Relaxed structures: P4/nmm BiOF(001) on F-43m CdSe(100)

5 cells of BiOF(001) on 4 of CdSe(100), with [120] along [01-1]; the film is strained by +3.6% and +3.6% in the plane and −3.4% along its normal. The learned potential PET-MAD placed the film on the substrate, for up to three pairs of terminations. DFT then relaxed up to 6 Å on each side of the interface, with the rest of the substrate held and the rest of the film rigid, and the same atoms of each slab alone.

The strained slab of P4/nmm BiOF(001) alone (30 Bi, 30 F and 30 O atoms), relaxed in r2SCAN+rVV10:
90
Lattice="0 8.6421 0 -8.6421 0 0 0 0 30.24" pbc="T T F"
F -4.17 0.83 7.007
F -7.804 3.129 6.997
F -5.67 6.875 7.043
F -0.723 7.733 7.017
F -1.772 4.611 7.051
Bi -6.287 0.243 7.84
Bi -1.107 2.419 7.824
Bi -8.409 5.715 7.886
Bi -3.002 7.453 7.887
Bi -4.79 3.89 7.955
O -2.225 0.395 9.128
O -8.271 1.362 9.114
O -5.598 2.178 9.103
O -3.068 3.049 9.086
O -6.468 4.719 9.087
O -3.94 5.591 9.074
O -0.448 3.92 9.235
O -1.359 6.453 9.208
O -7.393 7.356 9.152
O -4.785 8.21 9.24
Bi -3.812 1.342 10.325
Bi -7.338 3.031 10.364
Bi -2.315 4.863 10.423
Bi -5.71 6.38 10.43
Bi -0.375 8.379 10.389
F -6.846 0.501 11.282
F -1.419 1.911 11.273
F -4.757 4.074 11.253
F -7.88 5.503 11.294
F -3.155 6.968 11.292
F -3.917 1.285 13.029
F -7.374 3.014 13.029
F -2.189 4.742 13.029
F -5.646 6.471 13.029
F -0.46 8.199 13.029
Bi -6.532 0.413 13.891
Bi -1.347 2.142 13.891
Bi -4.804 3.87 13.891
Bi -8.261 5.598 13.891
Bi -3.076 7.327 13.891
O -2.205 0.416 15.134
O -8.255 1.28 15.134
O -5.662 2.144 15.134
O -3.07 3.008 15.134
O -0.476 3.873 15.134
O -6.527 4.736 15.134
O -3.933 5.601 15.134
O -1.341 6.465 15.134
O -7.39 7.329 15.134
O -4.798 8.193 15.134
Bi -3.942 1.273 16.376
Bi -7.399 3.001 16.376
Bi -2.213 4.73 16.376
Bi -5.67 6.458 16.376
Bi -0.485 8.187 16.376
F -6.507 0.426 17.241
F -1.321 2.155 17.241
F -4.778 3.883 17.241
F -8.235 5.612 17.241
F -3.05 7.34 17.241
F -3.693 1.334 18.977
F -7.149 3.062 18.977
F -1.964 4.791 18.977
F -5.421 6.519 18.977
F -0.236 8.248 18.977
Bi -6.697 0.37 19.882
Bi -1.512 2.099 19.882
Bi -4.969 3.827 19.882
Bi -8.426 5.555 19.882
Bi -3.24 7.284 19.882
O -2.242 0.404 21.125
O -8.294 1.275 21.121
O -5.699 2.132 21.125
O -3.109 3.004 21.121
O -0.514 3.861 21.125
O -6.566 4.732 21.121
O -3.971 5.589 21.125
O -1.38 6.46 21.121
O -7.428 7.318 21.125
O -4.837 8.189 21.121
Bi -4.208 1.198 22.398
Bi -7.665 2.927 22.398
Bi -2.479 4.655 22.398
Bi -5.936 6.384 22.398
Bi -0.751 8.112 22.398
F -6.199 0.505 23.256
F -1.014 2.234 23.256
F -4.471 3.962 23.256
F -7.928 5.69 23.256
F -2.743 7.419 23.256

The interface (30 Bi, 32 Cd, 30 F, 30 O and 32 Se atoms), relaxed in r2SCAN+rVV10:
154
Lattice="0 8.6421 0 -8.6421 0 0 0 0 56" pbc="T T F"
Se -6.499 4.314 7.029
Se -2.178 8.635 7.029
Cd -2.158 1.644 8.903
Cd -6.486 2.676 8.913
Cd -6.479 5.965 8.903
Cd -2.165 6.997 8.913
Se -4.322 2.162 10.36
Se -0.007 2.163 10.366
Se -4.329 6.485 10.366
Se -0.001 6.483 10.36
Cd -8.619 0.001 11.907
Cd -4.342 0.005 11.909
Cd -4.298 4.322 11.907
Cd -0.021 4.327 11.909
Se -6.482 0 13.428
Se -2.16 0 13.428
Se -6.482 4.321 13.428
Se -2.16 4.321 13.428
Cd -6.482 2.16 14.955
Cd -2.16 2.16 14.955
Cd -6.482 6.482 14.955
Cd -2.16 6.482 14.955
Se -4.321 2.16 16.483
Se 0 2.16 16.483
Se -4.321 6.482 16.483
Se 0 6.482 16.483
Cd -4.321 0 18.011
Cd 0 0 18.011
Cd -4.321 4.321 18.011
Cd 0 4.321 18.011
Se -6.482 0 19.538
Se -2.16 0 19.538
Se -6.482 4.321 19.538
Se -2.16 4.321 19.538
Cd -6.482 2.16 21.066
Cd -2.16 2.16 21.066
Cd -6.482 6.482 21.066
Cd -2.16 6.482 21.066
Se -4.321 2.16 22.594
Se 0 2.16 22.594
Se -4.321 6.482 22.594
Se 0 6.482 22.594
Cd -4.321 0 24.122
Cd 0 0 24.122
Cd -4.321 4.321 24.122
Cd 0 4.321 24.122
Se -6.482 0 25.649
Se -2.16 0 25.649
Se -6.482 4.321 25.649
Se -2.16 4.321 25.649
Cd -2.237 2.171 27.115
Cd -6.352 2.157 27.19
Cd -6.404 6.485 27.184
Cd -2.249 6.486 27.195
Se -0.014 2.201 28.475
Se -0.005 6.564 28.618
Se -4.234 1.972 28.788
Se -4.33 6.269 28.85
Cd -0.067 0.084 30.032
Cd -8.482 4.318 29.97
Cd -4.705 8.403 30.282
Cd -4.281 4.019 30.444
F -6.476 4.391 30.855
Se -6.737 0.98 31.431
Se -1.768 4.398 31.716
F -1.283 0.252 31.861
F -3.788 7.812 32.313
F -4.707 3.255 32.638
F -6.213 6.411 32.998
Bi -2.145 1.909 33.524
Bi -7.121 3.619 33.502
Bi -0.348 7.072 33.572
Bi -3.902 5.346 33.696
Bi -5.541 8.553 33.727
O -0.348 2.667 34.562
O -1.201 0.13 34.742
O -8.161 5.288 34.728
O -6.423 1.943 34.799
O -2.985 3.647 34.846
O -2.048 6.256 34.76
O -5.611 4.455 34.928
O -7.37 7.893 34.941
O -3.719 1.014 34.992
O -4.634 6.947 35.217
Bi -8.177 1.175 36.034
Bi -4.715 2.606 36.106
Bi -1.285 4.458 36.134
Bi -6.595 6.111 36.094
Bi -2.829 7.864 36.123
F -7.497 3.504 36.943
F -5.661 0.538 37.007
F -1.788 2.074 36.957
F -0.436 6.741 36.988
F -3.269 5.345 37.059
F -8.117 0.982 38.732
F -4.66 2.71 38.732
F -1.203 4.439 38.732
F -6.389 6.167 38.732
F -2.932 7.896 38.732
Bi -5.516 0.14 39.594
Bi -2.06 1.869 39.594
Bi -7.245 3.597 39.594
Bi -3.788 5.326 39.594
Bi -0.331 7.054 39.594
O -1.198 0.135 40.837
O -3.79 0.998 40.837
O -6.383 1.863 40.837
O -0.334 2.726 40.837
O -2.926 3.591 40.837
O -5.519 4.455 40.837
O -8.111 5.32 40.837
O -2.062 6.183 40.837
O -4.654 7.048 40.837
O -7.247 7.912 40.837
Bi -8.105 1.007 42.079
Bi -4.648 2.735 42.079
Bi -1.191 4.463 42.079
Bi -6.376 6.192 42.079
Bi -2.919 7.92 42.079
F -5.53 0.115 42.944
F -2.073 1.843 42.944
F -7.258 3.571 42.944
F -3.801 5.3 42.944
F -0.344 7.028 42.944
F -8.165 0.757 44.681
F -4.709 2.486 44.681
F -1.252 4.214 44.681
F -6.437 5.943 44.681
F -2.98 7.671 44.681
Bi -5.473 0.305 45.585
Bi -2.017 2.034 45.585
Bi -7.202 3.762 45.585
Bi -3.745 5.49 45.585
Bi -0.288 7.219 45.585
O -1.193 0.174 46.824
O -3.779 1.036 46.828
O -6.378 1.902 46.824
O -0.322 2.764 46.828
O -2.922 3.631 46.824
O -5.507 4.492 46.828
O -8.107 5.359 46.824
O -2.05 6.221 46.828
O -4.65 7.087 46.824
O -7.236 7.949 46.828
Bi -8.03 1.272 48.1
Bi -4.573 3.001 48.1
Bi -1.116 4.729 48.1
Bi -6.302 6.458 48.1
Bi -2.845 8.186 48.1
F -2.151 1.536 48.959
F -7.337 3.264 48.959
F -3.88 4.992 48.959
F -0.423 6.721 48.959
F -5.608 8.449 48.959
